Relaxed structures from a DFT study of these cases, among others:
- dicarbonyl(cyclopentadienyl)(ethyl)ruthenium adsorbed on a full inhibitor layer of acetic acid (bound by AcOH + NH2* → C2H3O2* + NH3; 4.3 per nm²) on amorphous Si3N4 with 4.3 NH2 and 4.3 NH per nm²
- the reaction RuCpEt(CO)2 → RuC9H10O2* (in which the surface's Si-N bond parts; RuCpEt(CO)2 = dicarbonyl(cyclopentadienyl)(ethyl)ruthenium) at a full inhibitor layer of acetic acid (bound by AcOH + NH2* → C2H3O2* + NH3; 4.3 per nm²) on amorphous Si3N4 with 4.3 NH2 and 4.3 NH per nm²
- the reaction [C2H3O2]* + RuCpEt(CO)2 → [C2H3O2]Ru(C5H5)Et(CO)* + CO (RuCpEt(CO)2 = dicarbonyl(cyclopentadienyl)(ethyl)ruthenium) at a full inhibitor layer of acetic acid (bound by AcOH + NH2* → C2H3O2* + NH3; 4.3 per nm²) on amorphous Si3N4 with 4.3 NH2 and 4.3 NH per nm²
- the reaction N-H* + RuCpEt(CO)2 → N-RuEt(CO)2* + CpH (RuCpEt(CO)2 = dicarbonyl(cyclopentadienyl)(ethyl)ruthenium) at a full inhibitor layer of acetic acid (bound by AcOH + NH2* → C2H3O2* + NH3; 4.3 per nm²) on amorphous Si3N4 with 4.3 NH2 and 4.3 NH per nm²
- the reaction RuCpEt(CO)2 → Ru(C5H5)Et(CO)* + CO (RuCpEt(CO)2 = dicarbonyl(cyclopentadienyl)(ethyl)ruthenium) at a full inhibitor layer of acetic acid (bound by AcOH + NH2* → C2H3O2* + NH3; 4.3 per nm²) on amorphous Si3N4 with 4.3 NH2 and 4.3 NH per nm²
- dicarbonyl(cyclopentadienyl)(ethyl)ruthenium adsorbed on a full inhibitor layer of acetic acid (bound by AcOH + NH2* → C2H3O2* + NH3; 4.3 per nm²), less one molecule per cell, on amorphous Si3N4 with 4.3 NH2 and 4.3 NH per nm²
- the reaction RuCpEt(CO)2 → RuC9H10O2* (in which the surface's Si-N bond parts; RuCpEt(CO)2 = dicarbonyl(cyclopentadienyl)(ethyl)ruthenium) at a full inhibitor layer of acetic acid (bound by AcOH + NH2* → C2H3O2* + NH3; 4.3 per nm²), less one molecule per cell, on amorphous Si3N4 with 4.3 NH2 and 4.3 NH per nm²
- the reaction RuCpEt(CO)2 → Ru(C5H5)Et(CO)* + CO (RuCpEt(CO)2 = dicarbonyl(cyclopentadienyl)(ethyl)ruthenium) at a full inhibitor layer of acetic acid (bound by AcOH + NH2* → C2H3O2* + NH3; 4.3 per nm²), less one molecule per cell, on amorphous Si3N4 with 4.3 NH2 and 4.3 NH per nm²

They can include metastable forms and reference structures, such as a clean host or a free molecule. Learned potentials proposed many of the starting structures, and made any amorphous part.

A slab (C19H43N41O12RuSi31), relaxed in r2SCAN+rVV10 with the first 39 atoms held:
147
Lattice="10.7284 0 0 0.5929 10.8538 0 0 0 30" pbc="T T F"
H 2.188 4.547 6
H 5.754 2.33 6.18
H 10.494 4.261 6.169
H 3.997 7.335 6.398
H 6.981 8.052 6.417
H 3.483 2.948 6.589
H 6.258 10.457 6.727
H 5.228 4.859 6.786
Si 1.007 4.577 6.898
H 1.956 8.568 7.009
H 10.335 1.802 7.178
N 3.734 6.919 7.282
Si 5.192 1.868 7.478
N 3.711 2.662 7.536
N 8.811 6.255 7.483
H 2.967 10.382 7.474
N 5.474 0.144 7.553
H 8.732 0.884 7.606
H 11.187 8.916 7.608
N 0.959 6.191 7.706
Si 7.428 7.49 7.714
N 8.138 0.096 7.828
Si 4.791 5.75 7.882
Si 2.231 7.385 7.867
N 10.335 8.554 8.019
N 1.193 3.546 8.275
Si 10.277 6.88 8.401
N 3.258 10.443 8.433
Si 10.619 2.415 8.501
N 6.178 6.616 8.522
Si 6.697 0.455 8.707
N 6.376 2.136 8.839
Si 2.889 3.427 8.774
Si 9.291 9.658 8.783
Si 8.696 4.95 8.914
N 7.897 8.588 8.904
N 9.094 3.269 8.985
N 3.942 4.813 9.137
N 2.371 7.853 9.543
Si 2.261 0.793 9.617
N 0.539 1.148 9.577
Si 3.481 9.259 9.634
Si 7.49 3.038 9.841
N 9.796 5.96 9.791
N 7.271 4.746 9.885
N 3.083 2.262 9.988
N 4.976 8.627 10.002
Si 6.628 8.924 10.025
Si 6.418 6.203 10.214
N 7.105 10.531 10.339
N 9.646 10.519 10.308
Si 3.936 5.084 10.832
N 3.414 10.556 10.808
Si 10.517 0.266 10.903
Si 1.976 7.062 11.101
N 7.024 7.602 11.093
N 5.011 6.287 11.241
N 2.304 5.331 11.274
N 7.764 2.502 11.483
Si 10.032 5.745 11.457
Si 8.427 10.297 11.501
Si 3.664 2.455 11.602
N 4.665 3.792 11.639
Si 4.719 7.945 11.633
N 0.963 9.687 11.616
N 0.392 7.043 11.741
N 10.508 4.104 11.83
N 3.042 7.996 12.136
N 4.742 1.258 12.155
N 10.458 1.357 12.293
Si 9.414 2.761 12.28
Si 1.442 4.233 12.335
N 8.986 8.834 12.338
Si 4.369 10.712 12.262
Si 10.658 8.555 12.418
Si 6.432 1.707 12.502
N 2.213 2.695 12.545
N 8.723 6.018 12.525
Si 7.944 7.502 12.503
H 4.885 4.101 12.585
N 5.226 9.282 12.621
Si 2.146 9.362 12.84
N 7.293 0.291 12.851
Si 1.273 1.395 13.204
H 8.554 5.38 13.295
N 2.923 10.847 13.303
H 5.91 9.302 13.361
H 7.701 0.162 13.769
O 9.048 3.195 13.844
O 6.251 2.665 13.874
O 1.34 4.951 13.866
O 7.03 7.687 13.883
N 0.876 8.781 13.871
O 3.562 5.039 14.184
C 2.435 5.253 14.582
H 0.986 8.069 14.58
O 0.833 1.813 14.735
C 6.592 6.802 14.806
O 7.065 5.698 14.918
O 5.351 0.954 15.03
C 5.67 2.121 14.976
H 4.613 7.493 14.963
C 8.929 2.609 15.053
O 8.613 1.453 15.204
H 9.651 9.616 15.226
C 5.479 7.37 15.619
H 5.838 4.081 15.846
H 2.461 6.957 15.84
H 3.064 0.376 15.922
C 1.607 1.893 15.861
C 2.135 5.916 15.889
H 9.688 7.023 16.001
H 5.754 8.359 15.99
C 9.098 9.191 16.049
C 5.477 3.089 16.097
H 10.243 3.92 16.051
H 8.549 4.429 16.061
H 1.079 5.872 16.142
H 2.01 10.634 16.14
C 9.214 3.57 16.157
H 4.412 3.121 16.339
C 2.099 0.589 16.391
O 1.819 2.966 16.364
H 5.223 6.702 16.436
C 9.129 7.821 16.47
H 2.716 5.436 16.673
H 7.394 0.08 16.846
C 8.209 9.882 16.912
H 5.997 2.699 16.974
H 9.085 3.082 17.12
H 2.243 0.668 17.466
H 9.946 0.736 17.464
C 8.282 7.681 17.595
O 2.183 8.514 17.857
C 7.717 8.97 17.878
C 1.056 8.752 17.966
H 8.089 6.768 18.138
Ru 9.987 9.104 18.155
C 9.9 0.322 18.475
H 7.019 9.196 18.669
H 0.166 0.403 18.914
H 7.889 1.05 18.915
C 8.899 1.078 19.331
H 9.184 2.133 19.424
C 10.149 8.842 19.979
H 8.842 0.675 20.344
O 10.231 8.665 21.114

A slab (C19H43N41O12RuSi31), relaxed in r2SCAN+rVV10 with the first 39 atoms held:
147
Lattice="10.7284 0 0 0.5929 10.8538 0 0 0 30" pbc="T T F"
H 2.188 4.547 6
H 5.754 2.33 6.18
H 10.494 4.261 6.169
H 3.997 7.335 6.398
H 6.981 8.052 6.417
H 3.483 2.948 6.589
H 6.258 10.457 6.727
H 5.228 4.859 6.786
Si 1.007 4.577 6.898
H 1.956 8.568 7.009
H 10.335 1.802 7.178
N 3.734 6.919 7.282
Si 5.192 1.868 7.478
N 3.711 2.662 7.536
N 8.811 6.255 7.483
H 2.967 10.382 7.474
N 5.474 0.144 7.553
H 8.732 0.884 7.606
H 11.187 8.916 7.608
N 0.959 6.191 7.706
Si 7.428 7.49 7.714
N 8.138 0.096 7.828
Si 4.791 5.75 7.882
Si 2.231 7.385 7.867
N 10.335 8.554 8.019
N 1.193 3.546 8.275
Si 10.277 6.88 8.401
N 3.258 10.443 8.433
Si 10.619 2.415 8.501
N 6.178 6.616 8.522
Si 6.697 0.455 8.707
N 6.376 2.136 8.839
Si 2.889 3.427 8.774
Si 9.291 9.658 8.783
Si 8.696 4.95 8.914
N 7.897 8.588 8.904
N 9.094 3.269 8.985
N 3.942 4.813 9.137
N 2.371 7.853 9.543
Si 2.261 0.793 9.617
N 0.539 1.147 9.576
Si 3.481 9.26 9.634
Si 7.489 3.038 9.841
N 9.797 5.96 9.792
N 7.272 4.746 9.886
N 3.084 2.262 9.986
N 4.976 8.628 10.004
Si 6.629 8.924 10.026
Si 6.418 6.203 10.214
N 7.107 10.53 10.34
N 9.646 10.518 10.308
Si 3.936 5.085 10.831
N 3.413 10.556 10.809
Si 10.518 0.265 10.901
Si 1.975 7.062 11.1
N 7.028 7.601 11.092
N 5.011 6.288 11.24
N 2.303 5.331 11.272
N 7.764 2.5 11.482
Si 10.031 5.745 11.458
Si 8.428 10.297 11.503
Si 3.668 2.455 11.599
N 4.667 3.793 11.635
Si 4.716 7.945 11.633
N 0.964 9.687 11.618
N 0.391 7.044 11.742
N 10.507 4.104 11.83
N 3.041 7.995 12.136
N 4.745 1.258 12.15
N 10.459 1.357 12.29
Si 9.413 2.758 12.279
Si 1.442 4.232 12.331
N 8.987 8.834 12.343
Si 4.371 10.713 12.262
Si 10.659 8.555 12.421
Si 6.434 1.706 12.507
N 2.215 2.694 12.539
N 8.725 6.02 12.529
Si 7.944 7.503 12.504
H 4.888 4.1 12.581
N 5.229 9.283 12.617
Si 2.149 9.364 12.839
N 7.299 0.293 12.855
Si 1.275 1.397 13.199
H 8.543 5.372 13.289
N 2.925 10.849 13.307
H 5.898 9.297 13.371
H 7.691 0.147 13.777
O 9.039 3.187 13.84
O 6.248 2.661 13.877
O 1.345 4.946 13.864
O 7.029 7.689 13.885
N 0.882 8.779 13.872
O 3.568 5.05 14.161
C 2.444 5.251 14.572
H 0.998 8.066 14.578
O 0.82 1.819 14.724
C 6.577 6.804 14.801
O 7.035 5.693 14.911
O 5.297 0.966 15.02
C 5.639 2.126 14.971
H 4.598 7.494 14.958
C 8.936 2.616 15.058
O 8.611 1.467 15.233
H 9.859 9.741 15.36
C 5.467 7.382 15.613
H 9.705 7.056 15.713
H 5.612 4.121 15.764
H 2.472 6.945 15.84
C 1.565 1.878 15.869
C 2.152 5.902 15.885
H 2.83 0.206 16.009
H 10.253 3.987 15.982
H 5.741 8.376 15.971
C 5.468 3.097 16.092
C 9.246 3.595 16.142
H 8.543 4.427 16.074
C 9.27 9.231 16.107
H 1.099 5.851 16.151
H 1.717 10.674 16.238
O 1.869 2.944 16.335
C 9.212 7.811 16.309
H 5.213 6.724 16.439
C 1.897 0.552 16.464
H 4.481 2.954 16.533
H 2.744 5.417 16.659
H 6.213 2.853 16.855
H 9.185 3.114 17.115
C 8.435 9.838 17.07
H 7.681 0.046 17.165
C 8.329 7.56 17.389
H 2.046 0.655 17.537
H 8.082 6.588 17.789
O 2.354 8.495 17.853
C 7.856 8.807 17.881
C 1.208 8.591 17.975
Ru 10.112 8.743 18.198
H 10.18 5.518 18.278
H 7.16 8.947 18.692
H 1.081 5.924 18.795
C 10.772 5.863 19.13
C 10.395 9.99 19.533
C 10.28 7.189 19.683
H 10.725 5.078 19.894
H 9.271 7.096 20.093
O 10.555 10.787 20.349
H 10.926 7.514 20.498

A slab (C19H43N41O12RuSi31), relaxed in r2SCAN+rVV10 with the first 39 atoms held:
147
Lattice="10.7284 0 0 0.5929 10.8538 0 0 0 30" pbc="T T F"
H 2.188 4.547 6
H 5.754 2.33 6.18
H 10.494 4.261 6.169
H 3.997 7.335 6.398
H 6.981 8.052 6.417
H 3.483 2.948 6.589
H 6.258 10.457 6.727
H 5.228 4.859 6.786
Si 1.007 4.577 6.898
H 1.956 8.568 7.009
H 10.335 1.802 7.178
N 3.734 6.919 7.282
Si 5.192 1.868 7.478
N 3.711 2.662 7.536
N 8.811 6.255 7.483
H 2.967 10.382 7.474
N 5.474 0.144 7.553
H 8.732 0.884 7.606
H 11.187 8.916 7.608
N 0.959 6.191 7.706
Si 7.428 7.49 7.714
N 8.138 0.096 7.828
Si 4.791 5.75 7.882
Si 2.231 7.385 7.867
N 10.335 8.554 8.019
N 1.193 3.546 8.275
Si 10.277 6.88 8.401
N 3.258 10.443 8.433
Si 10.619 2.415 8.501
N 6.178 6.616 8.522
Si 6.697 0.455 8.707
N 6.376 2.136 8.839
Si 2.889 3.427 8.774
Si 9.291 9.658 8.783
Si 8.696 4.95 8.914
N 7.897 8.588 8.904
N 9.094 3.269 8.985
N 3.942 4.813 9.137
N 2.371 7.853 9.543
Si 2.262 0.793 9.618
N 0.539 1.147 9.577
Si 3.483 9.259 9.634
Si 7.49 3.038 9.84
N 9.796 5.961 9.791
N 7.271 4.746 9.884
N 3.082 2.263 9.989
N 4.976 8.627 10.005
Si 6.629 8.922 10.027
Si 6.418 6.202 10.214
N 7.106 10.53 10.341
N 9.646 10.516 10.31
Si 3.935 5.085 10.831
N 3.416 10.556 10.807
Si 10.518 0.264 10.903
Si 1.974 7.062 11.1
N 7.03 7.598 11.09
N 5.011 6.287 11.241
N 2.302 5.331 11.272
N 7.767 2.5 11.48
Si 10.031 5.744 11.455
Si 8.427 10.295 11.504
Si 3.666 2.454 11.604
N 4.664 3.793 11.637
Si 4.715 7.944 11.634
N 0.963 9.686 11.62
N 0.39 7.043 11.742
N 10.508 4.101 11.817
N 3.04 7.995 12.136
N 4.744 1.259 12.16
N 10.461 1.357 12.294
Si 9.417 2.76 12.275
Si 1.439 4.23 12.327
N 8.984 8.832 12.346
Si 4.373 10.71 12.26
Si 10.657 8.554 12.422
Si 6.437 1.709 12.505
N 2.215 2.696 12.548
N 8.723 6.013 12.524
Si 7.943 7.497 12.504
H 4.899 4.101 12.579
N 5.232 9.281 12.617
Si 2.147 9.361 12.841
N 7.298 0.294 12.855
Si 1.277 1.393 13.205
H 8.56 5.377 13.297
N 2.928 10.845 13.302
H 5.892 9.287 13.379
H 7.702 0.161 13.773
O 9.061 3.201 13.839
O 6.259 2.68 13.864
O 1.314 4.947 13.858
O 7.024 7.665 13.883
N 0.877 8.779 13.875
O 3.528 5.126 14.163
C 2.395 5.3 14.565
H 0.992 8.07 14.585
O 0.84 1.8 14.739
C 6.621 6.785 14.83
C 5.672 2.154 14.974
O 7.113 5.691 14.952
H 4.645 7.483 15.01
O 5.366 0.985 15.051
C 8.954 2.62 15.051
O 8.615 1.472 15.211
H 9.621 9.545 15.278
H 4.81 3.958 15.656
C 5.516 7.353 15.656
H 3.038 0.315 15.915
C 1.625 1.872 15.861
C 2.08 5.948 15.876
H 2.539 6.935 15.914
C 5.455 3.167 16.044
H 10.338 3.864 16.04
H 8.68 4.475 16.037
H 5.801 8.338 16.029
C 9.289 3.577 16.146
H 1.009 6.022 16.053
C 9.058 9.174 16.121
H 9.591 6.992 16.182
H 1.971 10.622 16.164
H 6.401 3.643 16.3
C 2.087 0.56 16.398
O 1.866 2.943 16.353
H 5.268 6.682 16.474
C 9.051 7.825 16.609
H 2.526 5.352 16.671
H 7.407 0.132 16.836
H 5.001 2.694 16.91
C 8.19 9.931 16.95
H 9.131 3.111 17.115
H 2.249 0.643 17.47
H 9.939 0.77 17.476
C 8.203 7.764 17.739
O 2.127 8.509 17.915
C 1.008 8.775 18.03
C 7.674 9.08 17.959
Ru 9.946 9.162 18.228
H 7.986 6.885 18.327
C 9.888 0.38 18.496
H 6.982 9.363 18.738
H 0.155 0.459 18.934
H 7.887 1.149 18.908
C 8.894 1.166 19.333
H 9.196 2.217 19.413
C 10.119 8.946 20.057
H 8.822 0.779 20.352
O 10.211 8.798 21.195

A slab (C10H33N41O10Si31), relaxed in r2SCAN+rVV10 with the first 39 atoms held:
125
Lattice="10.7284 0 0 0.5929 10.8538 0 0 0 25" pbc="T T F"
H 2.188 4.547 6
H 5.754 2.33 6.18
H 10.494 4.261 6.169
H 3.997 7.335 6.398
H 6.981 8.052 6.418
H 3.483 2.948 6.589
H 6.258 10.457 6.727
H 5.228 4.859 6.786
Si 1.007 4.577 6.898
H 1.956 8.568 7.009
H 10.335 1.802 7.179
N 3.734 6.919 7.282
Si 5.192 1.868 7.478
N 3.711 2.662 7.536
N 8.811 6.255 7.483
H 2.967 10.382 7.474
N 5.474 0.144 7.553
H 8.732 0.884 7.606
H 11.187 8.916 7.608
N 0.959 6.191 7.706
Si 7.428 7.49 7.714
N 8.138 0.096 7.828
Si 4.791 5.75 7.882
Si 2.231 7.385 7.867
N 10.335 8.554 8.019
N 1.193 3.546 8.275
Si 10.277 6.88 8.401
N 3.258 10.443 8.433
Si 10.619 2.415 8.501
N 6.178 6.616 8.522
Si 6.697 0.455 8.707
N 6.376 2.136 8.839
Si 2.889 3.427 8.774
Si 9.291 9.658 8.783
Si 8.696 4.95 8.914
N 7.897 8.588 8.904
N 9.094 3.269 8.985
N 3.942 4.813 9.137
N 2.371 7.853 9.543
Si 2.261 0.793 9.616
N 0.539 1.148 9.575
Si 3.48 9.26 9.636
Si 7.49 3.038 9.842
N 9.795 5.962 9.792
N 7.271 4.747 9.885
N 3.081 2.263 9.986
N 4.975 8.628 10
Si 6.625 8.925 10.02
Si 6.414 6.202 10.216
N 7.103 10.53 10.338
N 9.645 10.527 10.305
Si 3.935 5.083 10.831
N 3.409 10.557 10.809
Si 10.519 0.266 10.901
Si 1.98 7.065 11.102
N 7.007 7.61 11.104
N 5.008 6.285 11.24
N 2.304 5.331 11.274
N 7.767 2.501 11.484
Si 10.035 5.747 11.456
Si 8.427 10.299 11.497
Si 3.666 2.451 11.599
N 4.664 3.79 11.638
Si 4.73 7.947 11.637
N 0.965 9.687 11.613
N 0.395 7.043 11.744
N 10.509 4.106 11.837
N 4.743 1.253 12.146
N 3.047 8.002 12.132
N 10.46 1.359 12.29
Si 9.415 2.761 12.283
Si 1.446 4.233 12.335
N 8.992 8.832 12.318
Si 4.363 10.71 12.265
Si 10.66 8.558 12.418
Si 6.431 1.702 12.5
N 2.217 2.695 12.545
N 8.715 6.012 12.515
Si 7.953 7.504 12.498
H 4.887 4.099 12.582
N 5.208 9.278 12.649
Si 2.145 9.361 12.841
N 7.276 0.275 12.856
Si 1.275 1.396 13.2
H 8.595 5.406 13.32
H 6.006 9.368 13.259
N 2.919 10.848 13.306
H 7.769 0.221 13.744
O 6.256 2.667 13.864
O 9.053 3.17 13.854
O 1.35 4.952 13.866
O 7.063 7.705 13.893
N 0.874 8.781 13.87
O 3.568 5.102 14.193
C 2.433 5.293 14.577
H 0.975 8.064 14.572
O 0.839 1.815 14.733
C 6.71 6.867 14.888
O 5.229 1.022 15.018
C 5.621 2.165 14.961
C 8.94 2.535 15.043
O 7.23 5.791 15.05
H 4.748 7.605 15.098
O 8.627 1.376 15.156
C 5.625 7.452 15.731
H 5.779 4.153 15.769
H 2.873 0.2 15.931
C 1.593 1.86 15.868
C 2.106 5.96 15.88
H 2.548 6.958 15.887
C 5.482 3.154 16.071
H 10.226 3.878 16.051
H 1.034 6.019 16.052
H 5.931 8.433 16.098
C 9.227 3.458 16.18
H 8.514 4.283 16.156
H 1.775 10.646 16.235
C 1.96 0.528 16.435
O 1.885 2.92 16.357
H 4.447 3.14 16.417
H 5.381 6.785 16.553
H 2.57 5.387 16.682
H 6.111 2.813 16.897
H 9.162 2.918 17.121
H 2.16 0.629 17.499

A slab (C10H33N41O10Si31), relaxed in r2SCAN+rVV10 with the first 39 atoms held:
125
Lattice="10.7284 0 0 0.5929 10.8538 0 0 0 25" pbc="T T F"
H 2.188 4.547 6
H 5.754 2.33 6.18
H 10.494 4.261 6.169
H 3.997 7.335 6.398
H 6.981 8.052 6.418
H 3.483 2.948 6.589
H 6.258 10.457 6.727
H 5.228 4.859 6.786
Si 1.007 4.577 6.898
H 1.956 8.568 7.009
H 10.335 1.802 7.179
N 3.734 6.919 7.282
Si 5.192 1.868 7.478
N 3.711 2.662 7.536
N 8.811 6.255 7.483
H 2.967 10.382 7.474
N 5.474 0.144 7.553
H 8.732 0.884 7.606
H 11.187 8.916 7.608
N 0.959 6.191 7.706
Si 7.428 7.49 7.714
N 8.138 0.096 7.828
Si 4.791 5.75 7.882
Si 2.231 7.385 7.867
N 10.335 8.554 8.019
N 1.193 3.546 8.275
Si 10.277 6.88 8.401
N 3.258 10.443 8.433
Si 10.619 2.415 8.501
N 6.178 6.616 8.522
Si 6.697 0.455 8.707
N 6.376 2.136 8.839
Si 2.889 3.427 8.774
Si 9.291 9.658 8.783
Si 8.696 4.95 8.914
N 7.897 8.588 8.904
N 9.094 3.269 8.985
N 3.942 4.813 9.137
N 2.371 7.853 9.543
Si 2.262 0.793 9.617
N 0.539 1.147 9.575
Si 3.481 9.259 9.636
Si 7.491 3.038 9.842
N 9.795 5.962 9.791
N 7.271 4.746 9.884
N 3.081 2.264 9.988
N 4.976 8.627 10.002
Si 6.627 8.924 10.023
Si 6.415 6.202 10.215
N 7.103 10.53 10.34
N 9.645 10.523 10.307
Si 3.934 5.085 10.831
N 3.413 10.557 10.809
Si 10.519 0.264 10.901
Si 1.977 7.065 11.101
N 7.015 7.605 11.1
N 5.009 6.285 11.24
N 2.302 5.331 11.272
N 7.768 2.501 11.483
Si 10.034 5.746 11.454
Si 8.426 10.297 11.501
Si 3.668 2.452 11.601
N 4.663 3.793 11.638
Si 4.725 7.945 11.636
N 0.965 9.686 11.614
N 0.393 7.043 11.744
N 10.508 4.102 11.822
N 4.747 1.255 12.15
N 3.045 8.001 12.131
N 10.464 1.358 12.291
Si 9.417 2.76 12.279
Si 1.441 4.231 12.328
N 8.989 8.831 12.328
Si 4.371 10.71 12.263
Si 10.659 8.558 12.422
Si 6.437 1.704 12.504
N 2.219 2.698 12.549
N 8.718 6.009 12.516
Si 7.95 7.499 12.501
H 4.906 4.101 12.577
N 5.218 9.278 12.638
Si 2.147 9.361 12.839
N 7.286 0.281 12.858
Si 1.279 1.394 13.202
H 8.58 5.391 13.309
H 5.971 9.335 13.306
N 2.925 10.846 13.304
H 7.769 0.218 13.751
O 9.059 3.177 13.848
O 6.257 2.672 13.864
O 1.316 4.948 13.859
O 7.054 7.682 13.896
N 0.877 8.784 13.871
O 3.521 5.221 14.176
C 2.377 5.35 14.565
H 0.981 8.076 14.583
O 0.849 1.805 14.738
C 6.684 6.817 14.868
O 5.251 1.022 15.03
C 5.614 2.173 14.96
C 8.955 2.555 15.044
O 7.178 5.725 14.996
H 4.739 7.594 15.104
O 8.635 1.399 15.17
H 4.879 4.052 15.598
C 5.613 7.4 15.73
H 2.856 0.15 15.898
C 1.6 1.83 15.878
C 2.017 5.972 15.88
C 5.417 3.201 16.019
H 0.947 6.15 15.968
H 2.578 6.898 16.011
H 10.305 3.82 16.06
H 8.631 4.366 16.098
H 5.944 8.361 16.13
C 9.271 3.486 16.167
H 1.76 10.62 16.236
H 6.386 3.579 16.347
C 1.96 0.489 16.426
O 1.891 2.881 16.384
H 5.354 6.711 16.529
H 2.319 5.279 16.667
H 4.865 2.769 16.849
H 9.138 2.979 17.12
H 2.183 0.577 17.487

A slab (C19H43N41O12RuSi31), relaxed in r2SCAN+rVV10 with the first 39 atoms held:
147
Lattice="10.7284 0 0 0.5929 10.8538 0 0 0 30" pbc="T T F"
H 2.188 4.547 6
H 5.754 2.33 6.18
H 10.494 4.261 6.169
H 3.997 7.335 6.398
H 6.981 8.052 6.417
H 3.483 2.948 6.589
H 6.258 10.457 6.727
H 5.228 4.859 6.786
Si 1.007 4.577 6.898
H 1.956 8.568 7.009
H 10.335 1.802 7.178
N 3.734 6.919 7.282
Si 5.192 1.868 7.478
N 3.711 2.662 7.536
N 8.811 6.255 7.483
H 2.967 10.382 7.474
N 5.474 0.144 7.553
H 8.732 0.884 7.606
H 11.187 8.916 7.608
N 0.959 6.191 7.706
Si 7.428 7.49 7.714
N 8.138 0.096 7.828
Si 4.791 5.75 7.882
Si 2.231 7.385 7.867
N 10.335 8.554 8.019
N 1.193 3.546 8.275
Si 10.277 6.88 8.401
N 3.258 10.443 8.433
Si 10.619 2.415 8.501
N 6.178 6.616 8.522
Si 6.697 0.455 8.707
N 6.376 2.136 8.839
Si 2.889 3.427 8.774
Si 9.291 9.658 8.783
Si 8.696 4.95 8.914
N 7.897 8.588 8.904
N 9.094 3.269 8.985
N 3.942 4.813 9.137
N 2.371 7.853 9.543
Si 2.238 0.795 9.613
N 0.526 1.133 9.608
Si 3.462 9.262 9.635
Si 7.493 3.038 9.84
N 9.801 5.977 9.807
N 7.269 4.747 9.877
N 3.072 2.257 9.982
N 4.968 8.665 9.976
Si 6.616 8.932 9.997
Si 6.386 6.186 10.205
N 7.126 10.533 10.31
N 9.72 10.471 10.326
Si 3.91 5.086 10.825
N 3.338 10.546 10.818
Si 10.547 0.242 11.009
Si 1.982 7.09 11.123
N 6.905 7.615 11.108
N 4.975 6.286 11.207
N 2.283 5.356 11.257
N 7.793 2.501 11.472
Si 10.038 5.768 11.48
Si 8.429 10.286 11.458
Si 3.682 2.466 11.581
N 4.684 3.797 11.593
Si 4.776 7.951 11.609
N 0.409 7.067 11.827
N 10.534 4.147 11.882
N 0.878 9.698 12.031
N 4.774 1.258 12.081
N 3.074 8.034 12.094
N 8.894 8.786 12.177
Si 4.384 10.735 12.228
N 10.504 1.407 12.316
Si 9.443 2.792 12.289
Si 1.476 4.274 12.37
Si 6.458 1.694 12.47
H 4.917 4.109 12.534
N 8.678 6.017 12.493
Si 7.873 7.487 12.488
Si 10.507 8.498 12.527
N 2.255 2.733 12.556
N 5.208 9.3 12.631
N 7.294 0.261 12.816
Si 2.287 9.356 12.954
Si 1.33 1.438 13.234
N 2.404 0.063 13.296
H 8.552 5.404 13.294
H 5.995 9.398 13.256
H 7.789 0.209 13.702
O 6.244 2.644 13.84
O 9.031 3.233 13.836
O 1.506 4.946 13.918
O 3.743 5.175 13.912
O 7.036 7.727 13.9
O 10.425 8.401 14.205
C 2.691 5.198 14.522
N 1.866 8.76 14.566
O 0.859 1.84 14.759
C 5.616 2.089 14.915
O 6.991 5.717 14.893
C 6.656 6.874 14.882
O 5.328 0.915 14.957
O 8.639 1.347 14.992
C 8.812 2.542 14.977
C 0.65 8.553 15.134
H 2.594 8.915 15.253
H 4.785 7.648 15.428
H 3.023 0.494 15.676
H 5.576 4.081 15.727
C 5.775 7.545 15.881
C 1.405 1.871 16.011
C 5.333 3.062 16.012
H 8.088 4.218 16.046
C 2.579 5.496 15.967
H 10.757 6.016 16.038
H 1.992 6.403 16.104
H 6.132 8.548 16.113
H 8.355 9.984 16.132
C 8.825 3.425 16.167
H 9.804 3.903 16.22
H 4.281 2.976 16.289
C 2.249 0.711 16.412
H 3.567 5.626 16.399
H 2.029 4.702 16.471
H 2.184 10.692 16.487
O 1.121 2.782 16.744
H 9.233 6.574 16.663
H 9.833 0.686 16.815
H 5.682 6.944 16.781
H 5.916 2.763 16.886
C 10.304 6.525 16.89
Ru 10.914 8.574 17.045
C 8.966 9.863 17.014
H 8.646 2.847 17.069
H 2.685 0.908 17.388
C 10.078 10.689 17.373
C 1.907 8.262 17.502
O 3.032 8.185 17.814
H 8.069 8.107 18.045
C 8.806 8.895 18.03
H 10.171 4.73 18.14
C 10.545 5.76 18.182
H 0.881 5.701 18.42
C 10.593 10.212 18.603
H 10.059 6.246 19.031
C 9.809 9.095 19.016
H 0.705 10.627 19.14
H 9.94 8.526 19.922
